Relaxed structures: Fm-3m LaH2(110) on P63/mmc Hf(10-11)

4 cells of LaH2(110) on 5 of Hf(10-11), with [1-11] along [4-51-3]; the film is strained by +1.4% and −0.4% in the plane and −0.3% along its normal. The learned potential PET-MAD placed the film on the substrate, for up to three pairs of terminations. DFT then relaxed up to 6 Å on each side of the interface, with the rest of the substrate held and the rest of the film rigid, and the same atoms of each slab alone.

The interface (48 H, 50 Hf and 24 La atoms), relaxed in r2SCAN+rVV10:
122
Lattice="-7.9568 -5.7287 0 7.9568 -5.7287 0 0 0 35.84" pbc="T T F"
Hf 0.001 -10.298 6.888
Hf -4.773 -4.57 6.888
Hf -1.591 -4.57 6.888
Hf 1.592 -4.57 6.888
Hf 4.775 -4.57 6.888
Hf -3.187 -7.151 7.256
Hf -0.004 -7.151 7.256
Hf 3.179 -7.151 7.256
Hf -1.595 -1.422 7.256
Hf 1.587 -1.422 7.256
Hf -1.589 -9.029 9.139
Hf 1.594 -9.029 9.139
Hf -3.18 -3.3 9.139
Hf 0.003 -3.3 9.139
Hf 3.185 -3.3 9.139
Hf -4.777 -5.935 9.613
Hf -1.594 -5.935 9.613
Hf 1.588 -5.935 9.613
Hf 4.771 -5.935 9.613
Hf -0.003 -0.206 9.613
Hf -3.183 -7.723 11.627
Hf 0 -7.722 11.627
Hf 3.183 -7.723 11.627
Hf -1.591 -1.994 11.627
Hf 1.591 -1.994 11.627
Hf -6.365 -4.637 12.029
Hf -3.183 -4.637 12.029
Hf 0 -4.637 12.029
Hf 3.183 -4.637 12.029
Hf 6.365 -4.637 12.029
Hf -4.764 -6.409 14.011
Hf -1.587 -6.389 14.017
Hf 1.588 -6.396 13.981
Hf 4.786 -6.45 14.027
Hf -0.011 -0.719 14.023
Hf -3.161 -9.022 14.448
Hf -0.002 -9.02 14.414
Hf 3.194 -9.03 14.468
Hf 1.587 -3.288 14.503
Hf -1.583 -3.318 14.566
Hf -6.413 -5.183 16.202
Hf 3.249 -5.206 16.203
Hf 6.398 -5.167 16.221
Hf -3.307 -5.143 16.426
Hf 0.116 -5.118 16.425
Hf -1.55 -7.759 16.85
Hf 1.579 -7.796 16.827
Hf -4.708 -7.869 17.006
Hf 4.731 -7.781 17.14
Hf 0.033 -2.03 17.155
H -3.483 -3.961 18.203
H 0.219 -3.954 18.245
H 3.72 -3.369 18.67
H 4.408 -6.854 18.976
H 0.17 -1.123 19.013
La -5.777 -5.282 19.127
La 2.35 -5.307 19.127
La 6.259 -5.338 19.131
La -1.673 -5.221 19.24
H 0.243 -10.636 20.669
H -3.735 -5.353 20.653
H 0.339 -5.265 20.737
La -3.719 -8.072 20.894
H -1.788 -9.453 21.031
La 0.275 -8.156 20.96
La 4.26 -8.153 20.975
H -5.769 -6.76 21.049
H -1.693 -6.795 21.047
H 2.31 -6.797 21.035
H 2.313 -3.758 21.041
La 0.282 -2.469 20.965
H 2.286 -9.471 21.061
H 6.256 -6.767 21.066
H -1.712 -3.739 21.131
H 4.263 -6.733 22.921
La 2.285 -5.274 22.943
La 6.22 -5.251 22.942
H 4.247 -3.792 22.909
H 0.271 -1.008 22.915
H 0.274 -9.532 22.96
H -3.708 -6.711 22.96
H 0.281 -6.739 22.951
La -5.695 -5.268 22.967
La -1.706 -5.284 22.989
H -3.697 -3.855 22.987
H 0.285 -3.846 22.994
H -1.713 -9.587 24.918
H 2.265 -9.587 24.918
La -3.7 -8.134 24.921
La 0.279 -8.134 24.921
La 4.257 -8.134 24.921
H -5.694 -6.683 24.917
H -1.715 -6.683 24.917
H 2.263 -6.683 24.917
H 6.242 -6.683 24.917
H -1.713 -3.858 24.918
H 2.265 -3.858 24.918
La 0.279 -2.406 24.921
H 0.271 -9.595 26.905
H -3.704 -6.671 26.906
H 0.274 -6.671 26.906
H 4.253 -6.671 26.906
H -3.707 -3.866 26.905
H 0.271 -3.866 26.905
H 4.25 -3.866 26.905
H 0.274 -0.943 26.906
La -5.692 -5.27 26.96
La -1.713 -5.27 26.96
La 2.265 -5.27 26.96
La 6.244 -5.27 26.96
La -3.696 -8.13 28.681
La 0.282 -8.13 28.681
La 4.261 -8.13 28.681
La 0.282 -2.401 28.681
H -1.709 -9.462 28.922
H 2.269 -9.462 28.922
H -5.691 -6.807 28.92
H -1.713 -6.807 28.92
H 2.266 -6.807 28.92
H 6.244 -6.807 28.92
H -1.709 -3.734 28.922
H 2.269 -3.734 28.922

The strained slab of Fm-3m LaH2(110) alone (48 H and 24 La atoms), relaxed in r2SCAN+rVV10:
72
Lattice="-7.9568 -5.7287 0 7.9568 -5.7287 0 0 0 23.04" pbc="T T F"
H 0.289 -9.653 6.57
H -3.689 -6.612 6.57
H 0.289 -6.612 6.57
H 4.267 -6.612 6.571
H -3.69 -3.925 6.57
H 0.289 -3.925 6.57
H 4.267 -3.925 6.57
H 0.289 -0.883 6.57
La -5.679 -5.268 6.732
La -1.7 -5.268 6.732
La 2.278 -5.268 6.732
La 6.256 -5.268 6.732
H -1.701 -9.558 8.535
H 2.277 -9.558 8.535
La -3.69 -8.133 8.523
La 0.288 -8.133 8.523
La 4.267 -8.133 8.523
H -5.679 -6.707 8.534
H -1.701 -6.707 8.534
H 2.277 -6.707 8.535
H 6.256 -6.707 8.535
H -1.701 -3.829 8.535
H 2.277 -3.829 8.535
La 0.288 -2.404 8.523
H 0.289 -9.554 10.542
H -3.69 -6.712 10.542
H 0.288 -6.712 10.542
H 4.267 -6.712 10.542
La -5.679 -5.269 10.547
La -1.701 -5.269 10.547
La 2.278 -5.269 10.547
La 6.256 -5.269 10.547
H -3.69 -3.825 10.542
H 0.288 -3.825 10.542
H 4.267 -3.825 10.542
H 0.288 -0.983 10.542
H -1.702 -9.586 12.511
H 2.276 -9.586 12.511
La -3.688 -8.134 12.514
La 0.29 -8.134 12.514
La 4.269 -8.134 12.514
H -5.682 -6.682 12.51
H -1.704 -6.682 12.51
H 2.275 -6.682 12.51
H 6.253 -6.682 12.51
H -1.702 -3.858 12.511
H 2.277 -3.858 12.511
La 0.29 -2.405 12.514
H 0.282 -9.594 14.498
H -3.693 -6.671 14.499
H 0.286 -6.671 14.499
H 4.264 -6.671 14.499
H -3.696 -3.865 14.498
H 0.282 -3.865 14.498
H 4.261 -3.865 14.498
H 0.286 -0.942 14.499
La -5.68 -5.269 14.553
La -1.702 -5.269 14.553
La 2.276 -5.269 14.553
La 6.255 -5.269 14.553
La -3.685 -8.129 16.274
La 0.294 -8.129 16.274
La 4.272 -8.129 16.274
La 0.294 -2.4 16.274
H -1.698 -9.461 16.515
H 2.28 -9.461 16.515
H -5.68 -6.806 16.513
H -1.701 -6.806 16.513
H 2.277 -6.806 16.513
H 6.255 -6.806 16.513
H -1.698 -3.733 16.515
H 2.28 -3.733 16.515
